Relaxed structures: Fe3Tc on amorphous Al2O3

The learned potential PET-MAD made the oxide and the electrode by melting and quenching. DFT then relaxed the atoms toward forces of 0.1 eV/Å.

A periodic stack of oxide and electrode (Al58Fe74O87Tc24), relaxed in r2SCAN:
243
Lattice="10.5 0 0 0 10.5 0 0 0 26.2933" pbc="T T T"
O 8.254 3.386 0.022
O 8.451 0.684 0.138
O 9.27 5.949 0.093
Al 5.213 5.357 0.411
Al 7.967 7.21 0.534
O 5.586 3.539 0.571
O 6.179 6.79 0.627
O 3.472 5.501 0.799
O 4.065 8.72 0.857
O 4.894 0.908 1.039
Al 2.405 7.827 0.997
Al 1.074 2.308 1.198
O 0.984 6.544 1.152
Al 3.231 10.369 1.168
Al 7.169 3.433 1.445
O 7.321 8.82 1.417
O 1.697 9.374 1.634
O 1.862 3.742 1.683
Al 5.612 8.287 1.713
Al 8.849 0.931 1.789
O 2.45 1.354 1.841
O 8.646 6.942 2.228
O 7.343 1.805 2.343
O 10.19 2.015 2.251
Al 2.352 5.385 2.267
O 9.553 10.004 2.43
O 6.936 4.761 2.491
Al 10.344 6.525 2.534
Al 5.706 0.997 2.642
O 2.856 7.093 2.615
Al 8.506 8.667 2.746
Al 3.043 2.78 2.898
O 5.476 9.77 2.898
O 3.535 4.478 3.311
O 5.458 7.263 3.254
Al 0.87 9.437 3.284
O 4.637 2.123 3.485
O 0.838 5.43 3.473
O 10.291 7.97 3.64
Al 6.701 5.989 3.702
Al 0.265 1.844 3.928
Al 3.68 7.722 4.042
O 2.498 9.161 4.125
O 1.883 2.429 4.194
O 7.742 8.678 4.36
O 0.352 0.188 4.519
Al 6.119 9.411 4.521
O 6.385 0.726 4.736
O 9.437 2.637 4.776
Al 4.109 4.939 4.87
O 8.066 6.098 4.926
Al 7.833 1.822 5.115
O 5.748 5.38 5.103
Al 9.121 7.575 5.134
Al 1.297 5.597 5.165
O 2.995 6.32 5.184
Al 5.072 2.074 5.273
O 4.656 8.805 5.328
O 6.685 3.043 5.595
Al 3.186 9.819 5.623
O 3.607 1.024 5.816
O 3.957 3.486 5.864
O 0.04 6.57 5.913
Al 2.389 2.509 5.952
O 1.253 4.08 6.036
Al 7.198 4.809 6.161
O 9.785 8.871 6.178
Al 10.231 0.092 6.277
O 8.587 0.796 6.294
Al 10.243 3.191 6.368
O 0.796 1.702 6.564
O 2.071 8.946 6.719
O 8.908 4.203 6.85
Al 0.542 7.92 7.005
Fe 4.687 4.747 7.738
Fe 3.029 7.377 7.845
Fe 7.807 1.326 7.95
Tc 9.484 5.867 8.025
Fe 1.379 1.692 8.587
Fe 1.463 9.485 8.621
Fe 6.228 3.031 8.747
Fe 6.919 5.327 8.743
Fe 7.359 7.614 8.814
Tc 8.897 3.56 9.044
Tc 9.756 0.54 9.059
Fe 5.659 0.708 9.149
Tc 3.509 2.914 9.138
Fe 4.997 6.831 9.118
Fe 3.297 0.28 9.346
Tc 0.828 6.718 9.26
Fe 9.612 8.529 9.288
Fe 2.991 5.48 9.413
Fe 7.586 9.889 9.477
Fe 1.173 3.937 9.835
Fe 5.401 8.924 10.106
Fe 5.131 4.632 10.245
Fe 2.918 8.226 10.23
Fe 8.836 6.247 10.308
Fe 7.686 1.62 10.468
Fe 1.099 10.444 10.643
Fe 10.278 2.229 10.697
Tc 5.063 2.236 10.962
Tc 7.335 3.959 11.021
Fe 2.283 1.877 11.187
Fe 6.548 6.441 11.225
Fe 8.003 8.367 11.314
Fe 0.327 8.283 11.352
Fe 9.948 4.641 11.543
Fe 4.155 6.396 11.498
Fe 9.235 10.343 11.468
Fe 3.182 4.038 11.583
Tc 1.501 6.027 11.617
Fe 3.678 10.37 11.595
Fe 6.434 0 11.761
Fe 1.123 3.446 12.617
Tc 5.238 8.553 12.553
Fe 9.021 2.766 12.668
Fe 9.57 6.837 12.719
Fe 2.775 7.899 12.697
Fe 6.744 2.236 12.917
Fe 1.46 9.741 12.898
Fe 0.046 1.074 12.992
Tc 5.227 4.23 13.039
Fe 7.984 5.061 13.129
Fe 4.424 1.682 13.218
Fe 3.005 5.664 13.643
Tc 8.093 0.41 13.703
Fe 2.177 1.409 13.677
Fe 5.416 6.444 13.664
Tc 7.356 7.986 13.651
Fe 9.852 9.103 13.811
Fe 3.695 9.912 13.913
Tc 0.421 5.188 14.271
Fe 1.106 7.525 14.498
Tc 2.844 3.506 14.67
Tc 5.94 10.126 14.709
Fe 0.028 2.796 14.758
Fe 8.088 3.042 14.799
Tc 3.759 7.731 15.102
Tc 5.562 2.823 15.182
Fe 7.019 5.365 15.187
Fe 9.02 6.904 15.151
Fe 9.931 0.517 15.489
Tc 1.831 9.824 15.511
Fe 3.848 1.068 15.591
Fe 8.167 9.261 15.721
Fe 4.717 5.15 15.75
Tc 6.131 7.696 15.917
Fe 2.412 5.788 15.995
Fe 7.55 1.098 16.187
Fe 1.575 1.749 16.184
Fe 9.147 4.65 16.172
Fe 10.276 8.7 16.425
Fe 0.979 3.97 16.759
Fe 0.251 6.354 16.902
Fe 4.328 9.38 16.863
Tc 3.528 3.237 17.085
Tc 7.035 3.467 17.122
Tc 9.485 2.344 17.174
Tc 2.109 8.178 17.276
Fe 5.316 1.402 17.475
Fe 6.623 5.865 17.507
Fe 8.41 7.447 17.528
Fe 6.612 9.827 17.475
Fe 0.637 0.196 17.624
Fe 4.279 6.785 17.564
Fe 3.05 0.588 17.873
Fe 8.886 10.034 18.161
Fe 2.456 5.44 18.31
Tc 5.138 4.275 18.435
Fe 7.418 1.518 18.712
O 9.733 6.312 18.674
Fe 6.108 7.847 18.678
Al 9.2 4.557 18.852
O 0.23 0.562 19.494
Al 10.25 7.518 19.847
O 3.212 0.367 19.857
O 1.371 8.287 19.944
Al 1.594 10.064 19.91
Al 4.072 1.97 20.042
O 10.41 3.538 19.95
O 9.031 8.797 19.972
Al 9.709 1.883 20.069
O 1.737 5.813 20.113
O 8.048 4.862 20.207
O 5.359 3.477 20.412
O 7.963 2.167 20.484
O 6.575 7.559 20.616
O 2.838 3.27 20.745
Al 1.328 4.202 20.697
Al 2.542 7.241 20.941
Al 7.067 3.642 21.117
O 3.897 8.51 21.092
Al 7.775 8.874 21.206
O 9.752 6.561 21.28
Al 4.116 4.334 21.383
O 3.955 6.059 21.371
Al 7.913 6.251 21.387
Al 5.12 7.36 21.662
Al 3.576 10.174 21.702
O 1.764 10.314 21.685
O 4.477 1.228 21.776
O 9.84 1.333 21.844
O 7.202 10.328 21.807
O 6.699 5.157 22.133
Al 8.085 1.21 22.337
O 0.987 4.661 22.376
O 6.956 2.577 22.649
Al 0.324 6.321 22.623
O 1.664 7.5 22.603
O 7.978 7.728 22.584
Al 0.715 0.732 22.714
Al 5.293 2.193 23.011
O 4.633 3.838 22.974
O 5.482 7.12 23.356
O 1.465 2.161 23.518
O 3.601 9.519 23.45
Al 5.701 5.301 23.658
Al 0.715 3.753 23.849
Al 2.002 8.73 23.956
O 8.501 0.802 24.081
O 10.036 6.121 24.126
Al 7.062 7.639 24.116
O 9.525 3.477 24.243
O 1.009 10.235 24.155
O 5.184 1.391 24.577
O 7.211 5.728 24.619
O 6.226 9.397 24.747
Al 4.632 10.145 24.741
Al 1.86 1.228 25.021
O 4.597 5.128 25.04
O 1.418 4.803 25.14
Al 8.707 4.883 25.086
Al 7.86 10.012 25.232
Al 9.092 2.04 25.338
O 8.293 8.257 25.338
O 1.776 7.717 25.432
O 3.112 0.132 25.676
O 3.084 2.727 25.663
Al 3.037 4.504 25.676
Al 0.469 6.354 25.676
O 0.422 1.839 25.94
Al 4.699 2.164 26.124

A periodic stack of oxide and electrode (Al58Fe74O87Tc24), relaxed in r2SCAN:
243
Lattice="10.5 0 0 0 10.5 0 0 0 25.9347" pbc="T T T"
Al 9.765 3.491 0.298
O 1.679 6.286 0.322
O 6.652 6.123 0.547
Al 0.014 6.554 0.624
O 1.065 3.407 0.908
O 4.226 1.688 1.049
O 8.885 2.035 0.971
O 6.255 3.486 1.092
O 3.759 4.609 1.063
Al 7.084 1.898 1.221
O 9.693 5.1 1.238
O 2.146 9.713 1.233
Al 4.729 10.393 1.303
O 6.465 0.258 1.461
Al 9.713 0.53 1.493
O 5.291 8.596 1.591
Al 2.545 5.696 1.727
Al 7.104 9.13 1.656
Al 4.624 3.229 1.805
O 0.021 7.827 1.866
O 0.624 1.229 2.219
Al 6.75 6.121 2.307
Al 1.572 8.489 2.325
O 8.771 9.765 2.33
O 2.841 7.31 2.484
Al 1.127 3.03 2.642
O 7.554 7.654 2.62
Al 2.217 0.494 2.658
Al 4.494 7.75 2.932
O 3.939 10.463 2.902
O 7.625 4.788 3.037
Al 9.353 4.889 2.969
O 7.304 2.076 3.054
O 1.806 4.847 3.116
O 5.2 6.139 3.098
Al 9.201 8.074 3.112
O 2.568 2.195 3.26
O 5.07 3.498 3.467
O 10.119 3.439 3.562
O 1.371 9.657 3.641
O 9.634 6.376 3.739
Al 6.84 3.521 4.047
Al 7.746 1.086 4.445
O 4.733 8.587 4.44
Al 4.643 4.945 4.494
Al 4.765 10.357 4.48
O 9.491 0.783 4.668
O 9.666 8.512 4.808
O 6.377 0.213 4.864
Al 2.096 5.298 4.872
Al 0.139 9.957 4.91
Al 2.783 2.341 5.024
O 3.514 6.339 4.989
Al 9.861 2.512 5.117
O 8.04 2.751 5.31
O 3.255 3.989 5.279
O 6.172 4.653 5.311
O 3.539 0.789 5.394
Al 9.798 6.821 5.442
O 1.087 2.39 5.494
O 0.797 5.971 5.786
Al 4.291 7.651 5.87
O 8.448 6.207 6.308
O 1.056 10.092 6.336
Al 6.828 5.598 6.632
O 5.677 6.951 6.615
O 3.452 8.847 6.757
Al 2.749 10.454 6.799
Fe 8.487 3.111 7.44
Tc 0.742 2.876 7.515
Fe 0.843 5.565 7.747
Fe 6.578 1.673 8.25
Fe 4.542 3.253 8.331
Fe 8.896 6.065 8.271
Tc 0.308 10.187 8.26
Fe 5.332 6.611 8.486
Fe 2.421 1.564 8.571
Fe 3.457 8.721 8.726
Tc 4.534 0.682 8.989
Fe 6.857 4.627 8.986
Fe 8.517 0.305 9.113
Fe 9.906 4.094 9.116
Tc 0.624 7.899 9.129
Fe 8.719 8.365 9.083
Tc 2.225 3.934 9.217
Tc 2.773 6.357 9.22
Tc 6.26 9.189 9.333
Tc 0.183 1.769 9.76
Tc 8.034 2.688 9.968
Fe 2.039 10.224 10.14
Fe 4.703 4.979 10.228
Tc 6.906 6.941 10.398
Fe 5.556 2.728 10.453
Fe 0.675 5.687 10.454
Fe 4.448 7.505 10.579
Fe 6.603 0.563 10.808
Fe 8.858 5.461 10.799
Fe 10.351 9.73 10.756
Tc 3.209 1.862 10.908
Fe 4.329 9.736 10.972
Fe 2.097 8.028 11.143
Tc 8.04 9.024 11.435
Fe 8.84 0.971 11.542
Fe 6.885 4.529 11.608
Tc 1.709 3.603 11.652
Fe 9.611 3.353 11.77
Fe 2.862 5.829 11.884
Tc 10.035 7.54 11.884
Fe 0.771 1.172 12.168
Fe 5.36 6.242 12.301
Fe 4.97 1.059 12.428
Fe 5.902 8.779 12.475
Fe 7.064 2.448 12.595
Tc 4.484 3.754 12.585
Fe 2.842 10.362 12.697
Fe 0.13 5.397 12.897
Fe 7.791 6.464 12.898
Fe 3.623 8.066 13.084
Fe 1.09 9.011 13.114
Fe 9.59 10.017 13.265
Fe 7.084 0.237 13.643
Fe 9.148 1.737 13.73
Fe 2.87 2.024 13.73
Fe 0.469 3.092 13.833
Fe 2.206 4.505 13.941
Fe 8.715 4.271 13.961
Fe 8.083 8.482 14.071
Fe 3.936 5.875 14.189
Tc 6.202 4.564 14.266
Tc 1.615 6.98 14.289
Fe 5.815 7.285 14.374
Fe 4.63 10.104 14.431
Fe 5.334 2.028 14.503
Fe 0.866 0.774 14.607
Fe 9.614 6.82 14.744
Fe 7.517 2.491 15.171
Fe 2.387 9.563 15.24
Fe 3.968 3.679 15.325
Fe 10.464 8.988 15.349
Fe 0.265 4.93 15.555
Fe 7.484 6.316 15.646
Fe 6.455 9.083 15.622
Fe 3.863 7.82 15.669
Tc 8.701 0.179 15.825
Fe 1.774 2.935 15.916
Fe 9.915 2.493 15.974
Fe 3.446 1.19 16.243
Tc 6.303 0.78 16.44
Fe 2.593 5.392 16.366
Fe 5.009 5.641 16.38
Tc 8.377 4.29 16.621
Tc 1.263 7.456 16.743
Fe 8.399 8.244 16.687
Fe 5.814 3.194 16.804
Tc 0.663 0.501 17.022
Fe 4.558 9.681 17.066
Fe 9.624 6.29 17.383
Tc 6.123 7.617 17.538
Fe 8.3 1.882 17.616
Fe 3.481 3.334 17.673
Fe 0.435 3.933 17.737
Fe 3.605 7.216 17.815
Fe 6.706 5.301 17.853
Tc 10.21 9.071 17.942
Fe 2.427 9.427 17.9
Fe 4.74 1.316 18.42
O 2.264 3.823 19.091
Al 2.394 5.632 19.201
Al 8.566 4.343 19.318
O 3.314 8.388 19.435
O 8.079 2.47 19.601
O 6.806 4.833 19.674
Al 7.621 8.4 19.67
Al 4.93 9.189 19.707
O 10.308 3.546 19.798
O 5.892 7.549 19.768
O 9.448 8.472 19.837
O 6.624 9.902 19.771
Al 7.006 1.087 20.062
O 0.577 1.24 20.206
Al 5.496 5.857 20.208
Al 1.519 2.868 20.344
O 1.438 6.734 20.282
O 3.763 5.608 20.422
O 5.399 1.672 20.484
Al 9.501 1.932 20.56
O 9.313 5.639 20.57
Al 10.267 7.139 20.642
Al 2.737 7.952 21.033
O 8.489 0.553 21.067
O 2.66 1.721 21.251
Al 1.48 0.423 21.453
O 1.547 9.175 21.481
O 4.364 9.317 21.454
O 1.557 4.237 21.604
Al 10.29 4.48 21.572
O 7.597 8.253 21.574
Al 4.276 2.044 21.771
O 9.707 2.858 22.026
O 5.942 5.849 21.961
O 4.331 3.755 22.227
Al 3.018 5.126 22.152
Al 8.168 9.804 22.225
O 10.375 7.36 22.444
O 3.05 6.986 22.473
Al 6.545 7.338 22.618
Al 5.889 4.311 22.823
O 6.737 0.022 22.933
O 7.141 3.104 22.887
Al 5.086 9.868 22.95
O 0.617 0.289 22.986
Al 0.577 8.937 23.008
O 9.635 4.964 23.187
O 4.471 1.062 23.268
O 9.239 9.249 23.516
Al 8.986 3.296 23.589
Al 9.24 6.576 23.617
O 5.548 8.323 23.708
Al 7.054 1.534 23.759
O 8.75 1.472 24.007
O 2.666 5.218 23.997
O 7.5 6.73 23.95
Al 2.822 7.008 24.265
O 1.857 8.604 24.359
Al 10.387 0.985 24.45
O 5.581 4.586 24.527
O 0.109 2.871 24.671
O 3.425 3.009 24.937
Al 4.47 1.548 25.108
O 1.635 0.983 25.189
O 8.37 3.982 25.201
Al 3.928 4.809 25.176
O 9.757 7.295 25.185
Al 8.95 8.905 25.213
O 6.245 1.7 25.261
O 4.287 6.751 25.277
Al 6.051 7.427 25.288
Al 1.766 2.727 25.363
Al 2.38 9.93 25.459
O 4.128 10.24 25.467
Al 6.829 4.534 25.747
O 9.911 10.265 25.811
O 7.358 8.669 25.87

A periodic stack of oxide and electrode (Al58Fe74O87Tc24), relaxed in r2SCAN:
243
Lattice="10.5 0 0 0 10.5 0 0 0 26.1366" pbc="T T T"
Al 0.569 0.341 0.101
O 6.244 3.259 0.146
Al 8.79 8.499 0.123
O 9.003 4.542 0.33
O 3.664 4 0.409
Al 2.899 5.606 0.442
O 4.129 1.116 0.524
O 6.263 5.749 0.505
Al 5.851 1.597 0.639
Al 2.977 2.412 0.791
O 1.236 5.971 0.895
O 1.879 9.806 0.941
Al 3.662 9.879 0.897
Al 7.35 4.448 0.979
Al 1.194 7.961 1.01
Al 5.785 7.449 1.171
Al 10.175 5.322 1.446
O 4.055 6.648 1.37
O 9.95 8.028 1.466
O 10.384 1.082 1.661
O 5.084 9.261 1.772
O 6.259 1.159 2.268
O 2.484 2.343 2.465
O 7.589 3.724 2.503
O 0.354 4.062 2.488
O 2.104 7.825 2.541
O 8.292 9.627 2.542
Al 0.695 2.338 2.579
O 8.989 6.046 2.564
O 6.847 7.639 2.557
Al 6.508 9.88 2.755
Al 3.365 6.603 3.019
Al 8.67 7.857 3.01
Al 9.489 0.363 3.148
O 2.817 4.961 3.337
Al 6.769 2.451 3.458
Al 8.257 4.858 3.754
O 8.176 1.369 3.871
Al 3.232 3.174 3.906
O 0.18 1.562 4.037
O 5.048 2.97 3.957
Al 1.367 8.387 4.011
Al 0.997 4.916 4.066
O 4.45 7.291 4.148
O 10.425 9.413 4.093
O 6.672 5.626 4.173
Al 6.321 7.419 4.29
O 6.248 9.381 4.42
O 1.179 6.685 4.602
O 9.771 4.799 4.69
O 8.21 7.629 4.802
O 1.716 3.512 4.947
O 7.458 3.422 4.994
O 2.599 9.076 5.001
O 3.454 1.604 5.22
Al 8.22 1.815 5.609
Al 0.69 2.221 5.594
Al 4.972 2.335 5.734
Al 6.49 4.8 5.688
Al 4.139 7.931 5.8
Al 2.906 0.063 5.922
O 6.404 1.29 5.876
Al 10.353 9.847 5.889
O 8.818 0.151 6.097
O 5.911 7.263 6.103
Al 6.293 10.005 6.08
O 1.14 0.6 6.185
O 9.645 2.745 6.31
O 4.529 9.658 6.302
O 5.148 3.975 6.407
Al 9.502 4.541 6.438
Al 1.269 6.87 6.373
O 7.905 5.407 6.621
Al 7.705 7.309 6.575
O 0.513 8.428 6.683
O 2.974 7.011 6.806
O 0.432 5.466 6.933
Fe 8.289 10.063 7.933
Fe 4.173 10.302 8.165
Tc 1.638 1.114 8.336
Fe 6.244 1.171 8.405
Tc 5.609 3.588 8.367
Fe 2.192 8.914 8.352
Fe 10.321 8.539 8.62
Fe 2.143 3.729 8.746
Fe 3.049 6.399 8.722
Fe 6.335 9.147 8.682
Fe 8.049 5.145 8.797
Fe 10.435 5.8 8.782
Tc 9.844 1.012 8.994
Tc 8.15 7.614 9.047
Tc 3.873 2.057 9.306
Fe 10.329 3.426 9.318
Fe 5.908 6.538 9.396
Fe 7.859 2.858 9.49
Fe 4.28 4.7 9.825
Tc 4.295 8.252 9.81
Fe 2.867 10.326 10.221
Fe 0.518 10.001 10.424
Fe 5.194 0.051 10.528
Fe 7.433 0.666 10.461
Fe 1.862 7.982 10.636
Fe 6.615 4.718 10.736
Tc 1.501 5.261 10.716
Fe 10.165 7.143 10.748
Fe 8.823 9.271 10.655
Fe 1.476 1.884 10.838
Fe 5.721 2.435 10.795
Fe 9.121 4.575 11.065
Fe 9.434 1.976 11.21
Fe 6.561 8.694 11.16
Fe 7.842 6.653 11.283
Fe 3.089 3.494 11.469
Tc 3.678 6.281 11.471
Fe 3.837 1.342 12.006
Fe 7.551 2.9 12.223
Fe 3.924 8.904 12.172
Fe 0.644 3.74 12.368
Fe 1.937 10.32 12.415
Fe 0.007 8.674 12.459
Fe 5.738 6.794 12.623
Fe 8.266 10.468 12.608
Tc 5.207 4.098 12.654
Fe 9.805 5.936 12.906
Fe 1.575 6.661 12.854
Fe 0.03 1.077 12.951
Tc 6.073 1.218 13.164
Fe 7.429 5.247 13.251
Tc 8.229 7.93 13.428
Fe 5.982 9.211 13.468
Tc 2.164 2.278 13.613
Fe 2.834 4.843 13.624
Fe 9.246 3.706 13.706
Fe 1.923 8.554 14.063
Fe 3.849 10.467 14.07
Fe 4.125 7.579 14.234
Fe 8.511 1.627 14.411
Fe 4.364 2.62 14.382
Tc 9.835 9.753 14.526
Fe 0.002 7.252 14.735
Fe 1.528 0.146 14.822
Fe 6.748 3.307 14.77
Fe 0.59 4.808 14.948
Tc 4.877 5.161 15.018
Fe 6.535 7.059 15.027
Fe 7.442 10.214 15.113
Tc 0.412 2.096 15.344
Tc 8.611 5.822 15.465
Fe 5.384 0.825 15.721
Fe 2.342 6.484 15.674
Fe 2.651 3.842 15.909
Fe 5.643 8.973 16.022
Tc 3.174 9.249 16.134
Fe 3.064 1.465 16.216
Fe 8.565 8.339 16.18
Tc 8.996 3.497 16.31
Fe 0.719 8.819 16.403
Fe 9.414 0.417 16.703
Fe 4.937 3.172 16.747
Fe 4.604 7.062 16.697
Tc 7.303 1.837 16.848
Tc 6.726 4.895 16.895
Fe 10.34 6.761 17.194
Tc 1.382 0.29 17.529
Fe 6.949 7.307 17.612
Fe 7.06 9.972 17.639
Tc 0.443 2.876 17.69
Tc 1.44 4.995 17.819
Fe 3.998 5.156 17.812
Fe 2.412 7.569 17.82
Fe 4.418 10.15 18.021
Fe 8.987 5.045 18.148
Fe 9.609 8.966 18.204
Fe 3.084 2.781 18.263
Tc 5.62 1.714 18.444
O 3.586 8.672 19.302
Al 6.237 4.638 19.531
O 1.298 0.124 19.558
O 10.28 2.388 19.596
Al 0.44 6.639 19.608
O 6.715 7.433 19.551
O 4.651 5.762 19.896
Al 4.987 7.667 19.852
Al 10.189 0.703 20.032
O 6.157 2.884 19.972
O 1.579 5.238 20.008
O 9.386 9.613 20.042
Al 2.221 9.332 20.222
Al 0.739 3.627 20.423
Al 3.322 4.644 20.526
O 1.524 7.743 20.633
O 9.518 6.875 20.712
O 2.399 3.031 20.782
Al 7.736 6.8 20.798
O 7.037 5.255 21.239
O 5.207 8.821 21.233
O 6.987 0.587 21.275
Al 9.474 8.545 21.416
Al 5.849 2.053 21.51
O 10.337 4.206 21.732
O 9.974 0.967 21.821
O 4.579 3.591 21.788
O 2.426 10.075 21.804
O 7.816 8.168 21.944
O 4.456 1.068 22.147
O 3.143 5.637 22.075
Al 3.183 2.315 22.241
Al 2.123 7.052 22.157
Al 6.717 9.535 22.151
Al 8.302 1.265 22.338
Al 4.098 9.693 22.376
O 7.226 2.702 22.548
O 0.128 9 22.582
Al 0.891 0.136 22.814
Al 7.166 4.433 22.817
O 1.684 1.702 23.055
Al 10.332 5.192 23.092
O 3.224 8.116 23.078
Al 4.135 4.697 23.169
O 0.786 6.645 23.201
O 8.008 10.411 23.444
O 5.534 9.541 23.504
O 8.626 4.888 23.699
O 3.199 3.395 23.873
O 5.755 4.756 23.917
Al 0.389 8.259 24.213
Al 1.612 2.824 24.37
O 0.458 4.134 24.458
O 0.841 10.149 24.561
O 8.995 2.127 24.725
Al 3.333 7.706 24.745
Al 9.293 3.778 24.927
Al 8.277 0.607 25.01
O 3.776 5.966 24.99
O 9.479 7.647 24.961
Al 5.927 9.443 25.168
O 1.743 7.809 25.429
Al 5.212 4.679 25.649
O 4.263 8.914 25.617
O 6.609 0.509 25.656
O 1.56 2.009 25.948
O 6.948 8.331 26.093
O 9.283 10.181 26.055
